Relaxed crystal structures

GaSiTe (R-3m), relaxed in r2SCAN:
{"group": "R-3m", "cell": {"a": 3.998, "c": 35.832}, "sites": [["Ga", "6c", 0, 0, 0.2436], ["Si", "6c", 0, 0, 0.1767], ["Te", "6c", 0, 0, 0.3871]]}
